Relaxed crystal structures

NbTe2 (R-3m), relaxed in r2SCAN+rVV10:
{"group": "R-3m", "cell": {"a": 3.709, "c": 41.723}, "sites": [["Nb", "6c", 0, 0, 0.0825], ["Te", "6c", 0, 0, 0.2942], ["Te", "6c", 0, 0, 0.207]]}

TaTe2 (R-3m), relaxed in r2SCAN+rVV10:
{"group": "R-3m", "cell": {"a": 3.69, "c": 42.139}, "sites": [["Ta", "6c", 0, 0, 0.083], ["Te", "6c", 0, 0, 0.2933], ["Te", "6c", 0, 0, 0.2072]]}

Ti3Te4 (R-3m), relaxed in r2SCAN+rVV10:
{"group": "R-3m", "cell": {"a": 3.867, "c": 40.906}, "sites": [["Ti", "3a", 0, 0, 0], ["Ti", "6c", 0, 0, 0.0858], ["Te", "6c", 0, 0, 0.3752], ["Te", "6c", 0, 0, 0.2083]]}

RhTe (R-3m), relaxed in r2SCAN+rVV10:
{"group": "R-3m", "cell": {"a": 3.943, "c": 19.425}, "sites": [["Rh", "6c", 0, 0, 0.1368], ["Te", "6c", 0, 0, 0.4042]]}

NbTe2 (R-3m), relaxed in r2SCAN+rVV10:
{"group": "R-3m", "cell": {"a": 3.691, "c": 83.238}, "sites": [["Nb", "6c", 0, 0, 0.0414], ["Nb", "6c", 0, 0, 0.1241], ["Te", "6c", 0, 0, 0.3529], ["Te", "6c", 0, 0, 0.2702], ["Te", "6c", 0, 0, 0.4357], ["Te", "6c", 0, 0, 0.1873]]}

Nb2AsTe2 (R-3m), relaxed in r2SCAN+rVV10:
{"group": "R-3m", "cell": {"a": 3.56, "c": 63.588}, "sites": [["Nb", "6c", 0, 0, 0.0569], ["Nb", "6c", 0, 0, 0.1095], ["As", "6c", 0, 0, 0.2501], ["Te", "6c", 0, 0, 0.3059], ["Te", "6c", 0, 0, 0.1943]]}

Ta2AsTe2 (R-3m), relaxed in r2SCAN+rVV10:
{"group": "R-3m", "cell": {"a": 3.536, "c": 64.096}, "sites": [["Ta", "6c", 0, 0, 0.0574], ["Ta", "6c", 0, 0, 0.1095], ["As", "6c", 0, 0, 0.2499], ["Te", "6c", 0, 0, 0.3052], ["Te", "6c", 0, 0, 0.1945]]}
